Relaxed point defects in AgAlTe2 (I-42d)

Each is one defect in a periodic cell, named by the atoms that it adds and removes. Nearby atoms may have rearranged, and its site needn't be the most stable one. Unless it was free, the lattice is the bulk crystal's, which may come from another functional.

One Te vacancy (Ag12Al12Te23, charge +2), relaxed in r2SCAN:
47
Lattice="-9.5672 3.1891 -6.043 -3.1891 9.5672 6.043 3.1891 9.5672 -6.043" pbc="T T T"
Ag -6.421 9.168 -8.923
Al -2.798 12.154 -8.556
Ag -6.849 16.289 -8.634
Te -4.922 11.177 -7.573
Te -7.959 14.094 -7.55
Te -8.241 7.803 -7.389
Al -5.94 7.057 -6.645
Ag -3.147 9.612 -6.078
Ag -9.496 15.957 -6.141
Al -6.396 19.116 -6.056
Al -6.336 12.768 -5.981
Te -4.794 14.31 -4.554
Te -4.871 7.985 -4.497
Te -1.376 11.124 -4.535
Te -7.833 11.226 -4.487
Te -7.783 17.483 -4.543
Te 1.496 7.784 -4.406
Al -6.245 15.913 -3.087
Ag -3.183 6.255 -3.03
Al 0.01 9.474 -3.037
Al -6.397 9.598 -3.042
Ag -3.118 12.678 -3.006
Ag -9.63 12.812 -3.045
Te -1.701 8.117 -1.577
Te -7.969 14.56 -1.61
Te -1.599 1.775 -1.512
Te -7.953 8.105 -1.515
Te -11.14 11.067 -1.502
Te -4.821 11.056 -1.525
Te -1.567 14.487 -1.547
Te -4.741 17.402 -1.514
Te -4.796 4.603 -1.449
Ag -0.473 18.758 -0.323
Ag -6.366 12.849 -0.069
Ag -6.347 6.436 0.032
Al -3.223 9.604 -0.026
Al -3.162 15.904 -0.011
Al -3.131 3.213 0.07
Ag -0.08 6.64 0.063
Te -8.102 11.214 1.415
Te -1.698 11.191 1.424
Te -1.725 4.898 1.49
Te -4.665 8.042 1.523
Te -4.65 14.325 1.478
Al -3.196 12.697 2.926
Al -3.209 6.445 3.017
Ag -6.416 9.645 3.018

One Te vacancy (Ag12Al12Te23, charge +1, atomic moments summing to 0.5 μB), loosely relaxed in r2SCAN:
47
Lattice="-9.5672 3.1891 -6.043 -3.1891 9.5672 6.043 3.1891 9.5672 -6.043" pbc="T T T"
Ag -6.458 9.162 -8.912
Ag -6.849 16.317 -8.618
Al -2.636 11.922 -8.403
Te -4.963 11.226 -7.62
Te -7.971 14.101 -7.555
Te -8.211 7.683 -7.295
Al -5.579 7.447 -7.003
Ag -3.242 9.571 -6.113
Ag -9.524 15.938 -6.116
Al -6.391 19.078 -6.078
Al -6.35 12.764 -5.973
Al 0.053 12.783 -5.958
Te -1.415 11.106 -4.556
Te -4.8 14.326 -4.575
Te -7.784 17.472 -4.559
Te -4.933 7.94 -4.479
Te -7.845 11.22 -4.482
Te 1.471 7.794 -4.401
Al -6.357 9.6 -3.064
Al -6.301 15.85 -3.06
Ag -3.191 6.314 -3.036
Al -0.023 9.48 -3.025
Ag -3.129 12.698 -3.02
Ag -9.602 12.832 -3.015
Te -1.619 1.769 -1.51
Te -4.77 4.553 -1.485
Te -7.919 8.103 -1.53
Te -1.689 8.113 -1.524
Te -11.144 11.056 -1.504
Te -4.803 11.06 -1.52
Te -7.978 14.55 -1.544
Te -1.582 14.487 -1.529
Te -4.754 17.373 -1.527
Ag -0.477 18.755 -0.324
Ag -6.345 12.84 -0.078
Ag -6.297 6.406 -0.002
Ag -0.015 6.561 0.008
Al -3.227 9.611 -0.002
Al -3.189 15.901 0.006
Te -8.157 11.251 1.362
Te -1.744 4.913 1.504
Te -4.706 8.069 1.548
Te -1.721 11.194 1.468
Te -4.667 14.328 1.501
Al -3.236 6.455 3.025
Ag -6.524 9.718 3.025
Al -3.179 12.752 2.983

One Te vacancy (Ag12Al12Te23, charge -3, atomic moments summing to 0.4 μB), loosely relaxed in r2SCAN:
47
Lattice="-9.5672 3.1891 -6.043 -3.1891 9.5672 6.043 3.1891 9.5672 -6.043" pbc="T T T"
Ag -6.327 9.748 -9.306
Al -3.567 12.687 -9.234
Te -8.003 8.039 -7.843
Te -7.94 14.122 -7.595
Te -4.765 11.065 -7.406
Al -6.392 12.603 -6.069
Ag -9.542 15.871 -6.059
Al -6.97 6.288 -6.033
Ag -3.137 9.343 -5.898
Te 1.501 8.127 -4.768
Ag -7.998 4.544 -4.707
Te -5.11 7.84 -4.607
Te -4.902 14.275 -4.644
Te -7.793 17.489 -4.596
Te -7.919 11.135 -4.479
Te -1.44 11.133 -4.536
Ag -9.483 6.256 -3.228
Al -6.395 9.479 -3.073
Al 0.025 9.491 -3.082
Al -6.381 15.833 -3.07
Ag -3.354 6.32 -3.038
Ag -3.214 12.713 -3.039
Ag -9.635 12.786 -2.901
Te -4.854 4.439 -1.609
Te -7.994 8.009 -1.573
Te -1.652 8.079 -1.574
Te -4.743 17.353 -1.591
Te -4.862 11.007 -1.517
Te -1.589 14.468 -1.529
Te -8.097 14.643 -1.525
Te -11.234 11.074 -1.358
Te -1.381 1.714 -1.339
Al -3.172 3.166 -0.062
Ag -6.261 6.295 -0.086
Ag -6.64 12.756 -0.086
Ag -0.009 6.317 -0.037
Al -9.514 9.542 -0.047
Al -3.219 9.566 -0.034
Al -3.185 15.946 -0.003
Te -4.752 14.336 1.4
Te -1.765 4.784 1.525
Te -4.649 7.965 1.513
Te -1.802 11.168 1.502
Te -8.114 11.051 1.574
Al -3.283 12.829 2.999
Al -3.141 6.415 3.062
Ag -6.254 9.684 3.131

One Al vacancy (Ag12Al11Te24, charge -3), relaxed in r2SCAN:
47
Lattice="-9.5672 3.1891 -6.043 -3.1891 9.5672 6.043 3.1891 9.5672 -6.043" pbc="T T T"
Ag -6.381 12.749 -12.023
Al -3.214 12.618 -9.051
Ag -6.241 9.652 -8.988
Ag -6.518 15.838 -8.983
Te -7.967 7.859 -7.552
Te -4.856 11.486 -7.501
Te -7.937 14.061 -7.456
Ag -3.33 9.652 -6.18
Ag -9.491 15.885 -6.154
Al -6.369 6.366 -6.052
Al -6.367 19.072 -6.052
Al -0.053 12.773 -6.043
Ag -9.503 9.647 -5.897
Ag -3.247 15.832 -5.873
Te -7.67 11.209 -4.616
Te -1.534 11.182 -4.572
Te -5.096 14.272 -4.612
Te -7.8 4.782 -4.511
Te -4.945 7.98 -4.535
Te 1.424 7.995 -4.465
Te -7.83 17.53 -4.515
Al -6.528 9.565 -3.067
Ag -9.459 12.622 -3.094
Ag -3.283 12.889 -3.098
Al -6.252 15.916 -3.079
Ag -3.201 6.406 -3.009
Al 0.001 9.734 -2.98
Al 0.008 15.932 -3.009
Ag -3.198 19.13 -3.017
Te -4.779 10.972 -1.563
Te -7.972 14.523 -1.56
Te -1.596 1.75 -1.498
Te -4.8 4.639 -1.544
Te -7.98 8.016 -1.491
Te -1.575 8.125 -1.517
Te -11.154 11.016 -1.495
Te -1.602 14.499 -1.492
Te -4.797 17.439 -1.458
Ag -6.332 12.785 -0.089
Al -3.188 9.566 -0.021
Al -3.167 15.999 0.013
Te -8.063 11.154 1.43
Te -1.738 4.78 1.5
Te -4.635 7.956 1.513
Te -1.719 11.147 1.52
Te -4.626 14.357 1.509
Al -3.159 12.755 3.024

One Al vacancy (Ag12Al11Te24, charge -2, atomic moments summing to 0.6 μB), relaxed in r2SCAN:
47
Lattice="-9.5672 3.1891 -6.043 -3.1891 9.5672 6.043 3.1891 9.5672 -6.043" pbc="T T T"
Ag -6.372 12.757 -12.036
Al -3.207 12.653 -9.062
Ag -6.266 9.614 -9.016
Ag -6.486 15.868 -9.014
Te -7.972 7.859 -7.547
Te -4.881 11.463 -7.538
Te -7.92 14.098 -7.484
Al -6.362 6.371 -6.057
Ag -3.325 9.665 -6.137
Ag -9.501 15.905 -6.103
Al -6.363 19.09 -6.05
Al -0.035 12.764 -6.048
Ag -9.514 9.635 -5.896
Ag -3.256 15.825 -5.877
Te -7.673 11.216 -4.634
Te -5.124 14.274 -4.62
Te -7.802 4.791 -4.517
Te -4.946 7.992 -4.533
Te 1.443 7.985 -4.485
Te -1.518 11.192 -4.544
Te -7.811 17.522 -4.514
Al -6.521 9.58 -3.06
Ag -9.458 12.615 -3.098
Ag -3.298 12.894 -3.105
Ag -3.206 6.405 -3.014
Al 0.009 9.67 -2.987
Al -6.26 15.909 -3.046
Al 0.007 15.937 -3.002
Te -4.775 10.982 -1.564
Te -7.977 14.506 -1.554
Te -1.59 1.742 -1.504
Te -4.8 4.643 -1.531
Te -7.973 8.028 -1.481
Te -1.578 8.114 -1.509
Te -11.152 11.019 -1.495
Te -1.609 14.486 -1.499
Te -4.795 17.456 -1.459
Ag -6.336 12.775 -0.08
Al -3.193 9.567 -0.015
Al -3.182 15.986 0.018
Te -8.068 11.158 1.449
Te -1.738 4.78 1.509
Te -4.638 7.947 1.507
Te -1.714 11.137 1.523
Te -4.634 14.352 1.512
Ag -6.375 9.561 3.015
Al -3.157 12.756 3.023

One interstitial Te atom (Ag12Al12Te25, charge -2), loosely relaxed in r2SCAN:
49
Lattice="-9.5672 3.1891 -6.043 -3.1891 9.5672 6.043 3.1891 9.5672 -6.043" pbc="T T T"
Ag -6.374 12.78 -11.995
Al -3.282 12.869 -8.996
Ag -6.301 9.614 -8.881
Te -7.843 14.133 -7.62
Te -7.899 7.792 -7.496
Te -4.631 11.284 -7.409
Ag -2.07 9.596 -6.806
Te -3.739 7.409 -6.517
Al -6.102 6.349 -6.076
Ag -9.419 15.765 -6.063
Al -6.333 12.687 -6.007
Ag -3.191 15.936 -5.967
Al -6.633 19.093 -5.821
Te -7.865 11.084 -4.587
Te -1.413 11.103 -4.585
Te -7.855 4.837 -4.547
Te 1.539 7.884 -4.505
Te -5.032 14.37 -4.497
Te -7.983 17.419 -4.384
Te -5.458 7.751 -3.763
Ag -9.922 12.378 -3.248
Al 0.09 9.533 -3.077
Ag -3.255 12.72 -3.131
Ag -9.471 6.473 -2.956
Ag -3.076 6.503 -3.045
Al -0.145 15.899 -3.014
Al -6.594 9.715 -2.744
Al -6.559 15.803 -2.734
Te -3.92 17.08 -2.15
Te -8.329 13.998 -1.738
Te -4.738 4.688 -1.475
Te -1.488 8.148 -1.508
Te -1.505 14.22 -1.509
Te -1.479 1.845 -1.45
Te -11.356 10.915 -1.425
Te -4.815 11.119 -1.435
Te -8.142 8.216 -1.225
Al -3.162 9.58 -0.088
Al -3.033 15.862 -0.075
Al -3.175 3.221 0.026
Ag -0.02 6.253 -0.013
Ag -6.488 12.867 -0.004
Te -4.608 8.074 1.469
Te -1.755 11.163 1.463
Te -8.289 11.259 1.527
Te -4.62 14.382 1.485
Te -1.757 4.798 1.574
Ag -6.395 10.018 3.05
Al -3.115 12.83 3.001

One interstitial Te atom (Ag12Al12Te25, charge -1, atomic moments summing to 0.6 μB), loosely relaxed in r2SCAN:
49
Lattice="-9.5672 3.1891 -6.043 -3.1891 9.5672 6.043 3.1891 9.5672 -6.043" pbc="T T T"
Ag -6.409 12.713 -12.023
Al -3.278 12.854 -9.025
Ag -6.315 9.644 -8.936
Te -7.884 14.151 -7.61
Te -7.883 7.803 -7.529
Te -4.664 11.304 -7.445
Ag -2.091 9.772 -6.873
Te -3.68 7.568 -6.365
Al -6.195 6.311 -6.085
Al -6.34 12.723 -6.021
Ag -9.431 15.803 -6.029
Ag -3.215 15.895 -5.936
Al -6.549 19.088 -5.857
Te -7.899 4.779 -4.578
Te -7.868 11.101 -4.61
Te -1.418 11.148 -4.568
Te 1.48 7.894 -4.511
Te -5.071 14.383 -4.471
Te -7.939 17.455 -4.384
Te -5.458 7.631 -3.819
Ag -9.84 12.451 -3.188
Al 0.049 9.548 -3.066
Ag -3.251 12.768 -3.122
Ag -9.493 6.433 -2.985
Ag -3.058 6.375 -2.958
Al -0.082 15.9 -3.012
Al -6.576 9.699 -2.834
Al -6.57 15.891 -2.691
Te -4.08 17.074 -2.105
Te -8.246 14.07 -1.666
Te -4.765 4.658 -1.453
Te -1.536 8.143 -1.512
Te -4.799 11.077 -1.491
Te -1.502 14.268 -1.509
Te -1.481 1.829 -1.444
Te -11.289 10.92 -1.431
Te -8.09 8.172 -1.292
Ag -0.009 6.281 -0.057
Al -3.195 9.562 -0.056
Al -3.157 3.224 0.036
Ag -6.428 12.795 0.002
Al -3.062 15.837 -0.049
Te -1.723 4.813 1.549
Te -4.636 8.036 1.507
Te -1.747 11.139 1.463
Te -8.242 11.241 1.53
Te -4.619 14.336 1.491
Al -3.104 12.792 3.001
Ag -6.362 9.96 3.051

One interstitial Al atom (Ag12Al13Te24, charge +3), loosely relaxed in r2SCAN:
49
Lattice="-9.5672 3.1891 -6.043 -3.1891 9.5672 6.043 3.1891 9.5672 -6.043" pbc="T T T"
Ag -6.364 12.722 -12.042
Ag -6.374 9.571 -9.048
Ag -6.422 15.945 -9.046
Te -8.055 7.906 -7.561
Te -4.765 11.295 -7.583
Te -7.977 14.19 -7.547
Ag -3.184 9.603 -6.052
Al -6.355 12.746 -6.084
Al -6.597 6.386 -6.047
Al -0.02 12.798 -6.014
Ag -9.509 15.919 -6.025
Al -3.183 6.388 -5.829
Te -5.023 7.997 -4.606
Te -4.867 14.32 -4.588
Te -7.882 4.767 -4.49
Te 1.478 7.993 -4.478
Te -7.776 11.129 -4.546
Te -1.469 11.155 -4.543
Te -7.852 17.575 -4.542
Ag -3.179 6.387 -3.183
Ag -9.648 12.599 -3.167
Al -6.356 15.933 -3.228
Al -6.362 3.209 -3.01
Al -0.035 9.577 -3.002
Ag -3.158 12.767 -3.049
Al -6.442 9.697 -2.824
Te -4.729 4.681 -1.563
Te -7.967 8.074 -1.497
Te -1.661 8.101 -1.537
Te -11.162 11.037 -1.484
Te -4.712 11.07 -1.477
Te -1.515 14.428 -1.544
Te -7.951 14.576 -1.478
Te -4.779 17.308 -1.474
Te -1.636 1.682 -1.415
Ag -6.316 6.367 -0.027
Ag -0.076 6.45 0.041
Al -9.559 9.565 -0.028
Ag -6.38 12.706 0.026
Al -2.952 15.927 -0.016
Al -3.209 9.532 0.059
Te -4.539 14.329 1.441
Te -1.719 4.787 1.52
Te -8.136 11.17 1.508
Te -1.729 11.188 1.526
Te -4.674 7.942 1.555
Ag -6.296 9.711 2.893
Al -3.147 6.379 3.024
Al -3.161 12.596 3.197

Te in place of one Ag atom (Ag11Al12Te25, charge +3), loosely relaxed in r2SCAN:
48
Lattice="-9.5672 3.1891 -6.043 -3.1891 9.5672 6.043 3.1891 9.5672 -6.043" pbc="T T T"
Ag -6.328 9.522 -9.04
Al -3.167 12.666 -8.991
Ag -6.438 15.975 -9.029
Te -7.963 14.218 -7.552
Te -8.003 7.874 -7.547
Te -4.812 11.272 -7.538
Al -6.314 6.45 -6.161
Ag -3.23 9.53 -6.031
Al -6.385 12.758 -6.033
Ag -9.565 15.914 -6.036
Ag -3.192 15.962 -6.019
Al -0.101 12.823 -5.943
Al -6.301 19.051 -5.925
Te -4.907 14.346 -4.554
Te -7.761 4.896 -4.451
Te -4.954 7.947 -4.498
Te -1.506 11.136 -4.537
Te -7.844 11.164 -4.533
Te -7.856 17.504 -4.53
Te 1.364 7.843 -4.444
Al -6.369 15.92 -3.051
Al -0.061 15.907 -3.078
Ag -3.244 19.081 -3.057
Ag -3.195 6.402 -3.011
Al -6.388 9.596 -3.013
Al -0.052 9.642 -2.966
Ag -9.51 12.804 -3.044
Ag -3.216 12.758 -3.029
Te -1.759 1.87 -1.629
Te -10.998 10.916 -1.591
Te -4.788 4.668 -1.525
Te -7.989 8.106 -1.523
Te -1.6 8.104 -1.519
Te -4.783 11.037 -1.509
Te -1.57 14.445 -1.53
Te -7.937 14.473 -1.507
Te -4.822 17.412 -1.525
Al -3.238 15.882 -0.144
Ag -0.008 6.431 0.014
Al -3.189 9.578 -0.025
Ag -6.321 12.779 0.006
Te -1.713 4.8 1.495
Te -4.645 7.995 1.506
Te -1.717 11.141 1.51
Te -8.082 11.199 1.503
Te -4.634 14.403 1.521
Al -3.109 12.805 2.94
Te -3.2 9.566 5.997

Te in place of one Ag atom (Ag11Al12Te25, charge +1), loosely relaxed in r2SCAN:
48
Lattice="-9.5672 3.1891 -6.043 -3.1891 9.5672 6.043 3.1891 9.5672 -6.043" pbc="T T T"
Ag -6.286 9.484 -9.105
Ag -6.442 16.038 -8.93
Te -7.96 7.845 -7.566
Te -4.804 11.302 -7.613
Te -7.977 14.188 -7.555
Al -6.27 6.429 -6.13
Ag -9.545 9.601 -6.054
Ag -3.185 9.603 -6.111
Al -6.381 12.735 -6.051
Al -0.077 12.866 -6.005
Ag -3.179 15.96 -5.984
Te 2.653 10.16 -5.591
Te -4.861 8.008 -4.573
Te -1.459 11.15 -4.579
Te -4.897 14.307 -4.557
Te -7.793 17.48 -4.591
Te 1.326 7.805 -4.463
Te -7.82 11.149 -4.53
Te -7.656 5.016 -4.371
Al -6.374 15.885 -3.075
Ag -3.254 19.006 -3.112
Al -6.332 3.148 -3.019
Ag -3.185 6.398 -3.035
Al -6.347 9.564 -3.043
Al -0.045 9.588 -3.01
Ag -3.196 12.702 -3.041
Ag -9.587 12.634 -2.949
Te -1.819 1.895 -1.708
Te -7.961 14.441 -1.551
Te -1.563 14.42 -1.571
Te -4.82 4.71 -1.525
Te -7.888 8.106 -1.496
Te -1.61 8.107 -1.508
Te -4.776 11.016 -1.504
Te -4.816 17.36 -1.535
Te -11.169 10.97 -1.421
Al -9.533 9.526 -0.054
Al -3.221 15.832 -0.145
Al -3.202 9.552 0.001
Ag -6.371 12.739 0.002
Ag -0.015 12.712 0.013
Te -1.686 4.791 1.488
Te -4.591 7.937 1.538
Te -8.105 11.144 1.488
Te -1.688 11.089 1.524
Te -4.639 14.338 1.5
Al -3.079 12.775 2.926
Al -3.106 6.363 3.047

Te in place of one Ag atom (Ag11Al12Te25, charge +2, atomic moments summing to 0.6 μB), loosely relaxed in r2SCAN:
48
Lattice="-9.5672 3.1891 -6.043 -3.1891 9.5672 6.043 3.1891 9.5672 -6.043" pbc="T T T"
Ag -6.269 9.526 -9.012
Te -4.785 11.338 -7.56
Te -7.939 14.256 -7.554
Te -7.956 7.871 -7.537
Al -6.34 6.4 -6.056
Ag -3.223 9.589 -6.056
Ag -9.538 9.607 -6.034
Al -6.372 12.774 -6.03
Al -0.137 12.893 -5.964
Ag -9.573 15.9 -6.013
Ag -3.192 15.984 -5.999
Al -6.265 19.023 -5.94
Te -7.838 4.791 -4.58
Te -4.92 7.996 -4.528
Te -7.825 11.18 -4.524
Te -1.497 11.174 -4.536
Te -4.902 14.353 -4.524
Te -7.829 17.491 -4.524
Te 1.341 7.823 -4.409
Ag -9.546 6.375 -3.064
Al -6.383 3.203 -3.031
Ag -3.182 6.443 -3.022
Al -6.358 9.597 -3.014
Al -0.041 9.688 -2.956
Ag -9.491 12.818 -3.022
Ag -3.199 12.777 -2.994
Al -6.366 15.914 -3.013
Al 0.011 15.902 -3.041
Ag -3.177 19.065 -3.006
Te -1.826 1.989 -1.643
Te -10.949 10.88 -1.578
Te -4.827 4.742 -1.544
Te -7.949 8.079 -1.544
Te -1.571 8.129 -1.505
Te -4.77 11.039 -1.489
Te -7.935 14.483 -1.467
Te -1.559 14.473 -1.495
Te -4.807 17.418 -1.504
Te -0.453 18.778 -0.431
Al -3.265 15.864 -0.085
Al -3.179 9.584 0.002
Ag -6.369 12.728 0.028
Te -1.707 4.798 1.487
Te -4.603 7.975 1.53
Te -8.085 11.152 1.547
Te -4.671 14.362 1.526
Te -1.725 11.147 1.554
Al -3.12 12.829 2.982

Ag in place of one Te atom (Ag13Al12Te23, charge -3), loosely relaxed in r2SCAN:
48
Lattice="-9.5672 3.1891 -6.043 -3.1891 9.5672 6.043 3.1891 9.5672 -6.043" pbc="T T T"
Ag -6.181 14.215 -9.612
Ag -6.333 9.611 -9.058
Al -3.937 13.562 -8.528
Te -7.933 7.85 -7.586
Te -7.959 14.149 -7.489
Te -4.753 11.197 -7.381
Ag -9.52 16.055 -6.068
Al -6.485 6.13 -5.977
Ag -9.559 9.454 -5.959
Al -6.388 12.629 -5.97
Ag -3.09 9.479 -5.912
Ag -7.173 3.987 -5.002
Te -4.824 14.349 -4.672
Te 1.414 7.922 -4.574
Te -7.745 17.634 -4.612
Te -4.945 7.944 -4.542
Te -1.333 11.141 -4.505
Te -7.882 11.146 -4.413
Al -6.258 15.984 -3.184
Ag -3.125 12.775 -3.08
Ag -3.267 6.365 -2.981
Al -6.343 9.517 -3
Al 0.032 9.498 -2.975
Ag -9.556 12.884 -2.921
Te -1.59 1.744 -1.62
Te -8.031 8.092 -1.616
Te -7.812 14.649 -1.645
Te -1.591 14.563 -1.555
Te -4.715 17.477 -1.618
Te -1.59 8.058 -1.458
Te -4.736 11.05 -1.541
Te -11.248 11.144 -1.495
Te -4.653 4.541 -1.399
Ag -6.268 6.454 -0.159
Al -9.488 9.696 -0.108
Ag -6.461 12.708 -0.087
Al -3.164 9.599 -0.009
Al -3.261 15.945 -0.027
Ag -0.073 0.166 0.084
Al -2.989 3.226 0.098
Te -8.418 11.468 1.444
Te -4.667 8.075 1.52
Te -1.704 11.238 1.469
Te -4.727 14.334 1.461
Te -1.572 4.688 1.773
Ag -6.57 9.862 2.838
Al -3.133 6.437 2.959
Al -3.182 12.836 2.998

Ag in place of one Te atom (Ag13Al12Te23, charge -2, atomic moments summing to 0.4 μB), loosely relaxed in r2SCAN:
48
Lattice="-9.5672 3.1891 -6.043 -3.1891 9.5672 6.043 3.1891 9.5672 -6.043" pbc="T T T"
Ag -5.894 14.096 -9.419
Ag -6.291 9.633 -9.083
Al -3.643 12.95 -8.816
Te -7.974 7.946 -7.629
Te -7.915 14.179 -7.528
Te -4.746 11.07 -7.268
Al -6.512 6.247 -6.131
Ag -9.513 16.035 -6.062
Al -6.378 12.656 -5.979
Ag -9.602 9.492 -5.943
Ag 3.082 9.746 -5.918
Ag -3.062 9.356 -5.788
Ag -7.177 4.119 -5.168
Te -4.81 14.36 -4.673
Te -7.754 17.621 -4.606
Te -5.022 7.893 -4.509
Te 1.417 7.952 -4.529
Te -1.372 11.159 -4.49
Te -7.899 11.184 -4.435
Al -6.224 16.001 -3.19
Ag -3.281 6.355 -2.975
Al -6.39 9.54 -3.013
Al 0.009 9.533 -2.961
Ag -3.163 12.77 -3.049
Ag -9.563 12.903 -2.913
Te -7.821 14.684 -1.674
Te -1.593 1.825 -1.551
Te -8.081 8.096 -1.646
Te -4.702 17.494 -1.601
Te -1.618 8.085 -1.466
Te -4.799 11.061 -1.521
Te -11.236 11.15 -1.482
Te -1.585 14.545 -1.544
Te -4.79 4.582 -1.435
Ag -6.322 6.531 -0.14
Al -9.521 9.669 -0.096
Ag -6.477 12.801 -0.079
Al -3.186 9.628 -0.013
Al -3.227 15.968 -0.037
Al -3.114 3.28 0.076
Te -4.657 8.067 1.517
Te -1.722 11.248 1.478
Te -8.332 11.391 1.495
Te -4.717 14.382 1.457
Te -1.628 4.694 1.73
Ag -6.459 9.82 2.906
Al -3.142 6.435 2.975
Al -3.189 12.866 2.99

Ag in place of one Al atom (Ag13Al11Te24, charge -2), relaxed in r2SCAN:
48
Lattice="-9.5672 3.1891 -6.043 -3.1891 9.5672 6.043 3.1891 9.5672 -6.043" pbc="T T T"
Ag -6.399 12.767 -12.035
Ag -6.354 9.533 -9.116
Al -3.18 12.651 -9.103
Te -4.752 11.246 -7.683
Te -7.978 7.842 -7.558
Te -8.04 14.275 -7.64
Al -6.368 6.377 -6.053
Ag -3.266 9.586 -6.1
Al -0.066 12.764 -6.054
Ag -9.562 9.572 -5.997
Ag -6.388 12.748 -6.049
Al -6.361 19.076 -6.044
Ag -3.166 15.908 -5.938
Te -1.542 11.171 -4.58
Te -7.799 4.776 -4.537
Te -4.948 7.982 -4.528
Te 1.421 7.995 -4.494
Te -7.797 17.481 -4.539
Te -7.904 11.097 -4.445
Te -4.853 14.363 -4.439
Ag -9.605 6.375 -3.065
Ag -3.205 6.399 -3.01
Al -6.48 9.541 -3.016
Al -0.03 9.676 -3.032
Ag -9.571 12.721 -2.972
Ag -3.165 12.783 -2.96
Al -6.268 15.937 -3.031
Al 0.003 15.942 -3
Te -4.811 4.635 -1.551
Te -1.609 1.749 -1.498
Te -7.971 8.015 -1.476
Te -1.579 8.124 -1.525
Te -11.179 11 -1.45
Te -4.779 10.974 -1.531
Te -7.958 14.526 -1.536
Te -1.578 14.517 -1.458
Te -4.775 17.444 -1.462
Ag -6.325 12.788 -0.067
Al -3.173 9.564 -0.01
Ag 0.006 12.717 -0.025
Al -3.181 15.986 0.009
Te -8.046 11.151 1.418
Te -1.787 4.794 1.478
Te -4.614 7.986 1.531
Te -1.732 11.156 1.533
Te -4.638 14.367 1.513
Ag -6.384 9.572 3.021
Al -3.19 12.758 3.025

Ag in place of one Al atom (Ag13Al11Te24, charge -1, atomic moments summing to 0.7 μB), relaxed in r2SCAN:
48
Lattice="-9.5672 3.1891 -6.043 -3.1891 9.5672 6.043 3.1891 9.5672 -6.043" pbc="T T T"
Ag -6.395 12.773 -12.043
Ag -6.358 9.506 -9.135
Te -4.781 11.263 -7.715
Te -7.976 7.844 -7.556
Te -8.011 14.252 -7.648
Al -6.366 6.383 -6.053
Ag -3.279 9.613 -6.105
Al -0.05 12.757 -6.059
Ag -9.55 15.905 -6.071
Ag -9.569 9.559 -6.001
Ag -6.37 12.743 -6.018
Ag -3.168 15.922 -5.957
Al -6.356 19.088 -6.042
Te -1.531 11.176 -4.564
Te -7.803 4.784 -4.54
Te -4.943 7.997 -4.535
Te 1.437 7.987 -4.506
Te -7.92 11.098 -4.452
Te -7.787 17.47 -4.542
Te -4.859 14.397 -4.444
Al -6.354 3.116 -3.074
Ag -9.6 6.381 -3.073
Ag -3.216 6.4 -3.02
Al -6.468 9.551 -3.013
Al -0.038 9.623 -3.033
Ag -9.582 12.718 -2.971
Ag -3.181 12.781 -2.972
Al -6.288 15.941 -2.983
Al 0.007 15.943 -2.996
Te -1.603 1.741 -1.503
Te -4.808 4.642 -1.539
Te -7.972 8.024 -1.482
Te -1.591 8.108 -1.517
Te -4.779 10.982 -1.528
Te -7.966 14.509 -1.525
Te -1.592 14.502 -1.471
Te -4.771 17.462 -1.456
Te -11.182 10.999 -1.446
Ag -6.328 12.781 -0.057
Al -3.171 9.568 -0.001
Al -3.193 15.977 0.025
Te -8.048 11.149 1.434
Te -1.78 4.784 1.49
Te -4.614 7.979 1.528
Te -1.724 11.16 1.531
Te -4.646 14.361 1.519
Ag -6.373 9.57 3.014
Al -3.188 12.76 3.027

Al in place of one Te atom (Ag12Al13Te23, charge +3), relaxed in r2SCAN:
48
Lattice="-9.5672 3.1891 -6.043 -3.1891 9.5672 6.043 3.1891 9.5672 -6.043" pbc="T T T"
Ag -6.461 9.476 -9.122
Ag -6.9 16.366 -8.611
Al -2.91 12.247 -8.44
Te -8.006 7.843 -7.511
Te -4.95 11.142 -7.451
Te -7.961 14.134 -7.544
Al -6.401 6.348 -6.136
Ag -9.508 9.654 -6.025
Al -6.385 19.03 -6.013
Ag -3.247 9.491 -5.949
Al -6.399 12.78 -5.934
Al 0.011 12.766 -5.936
Te -5.033 7.856 -4.479
Te 1.486 7.991 -4.526
Te -1.463 11.134 -4.514
Te -4.823 14.331 -4.543
Te -7.861 17.506 -4.532
Te -7.879 11.214 -4.432
Al -6.234 16.007 -3.143
Al -0.21 15.991 -3.142
Ag -3.165 6.411 -3.046
Al -0.018 9.538 -3.014
Al -6.396 9.577 -3.015
Ag -3.132 12.755 -2.975
Ag -9.491 12.822 -2.746
Te -1.583 1.85 -1.521
Te -4.739 4.634 -1.481
Te -7.95 8.09 -1.475
Te -1.596 8.086 -1.503
Te -11.154 10.974 -1.514
Te -4.745 11.003 -1.536
Te -1.572 14.517 -1.484
Te -7.784 14.57 -1.516
Te -4.779 17.502 -1.544
Al -10.198 13.292 -0.103
Ag -6.322 6.367 0.018
Al -3.135 9.597 -0.007
Ag 0.006 12.688 -0.028
Ag -6.14 12.808 -0.04
Al -3.172 16.013 -0.037
Te -8.369 11.502 1.309
Te -1.773 4.936 1.485
Te -4.752 8.121 1.48
Te -4.597 14.432 1.518
Te -1.672 11.134 1.576
Al -3.139 12.806 2.967
Ag -6.398 9.738 3.067
Ag -3.33 9.51 5.854
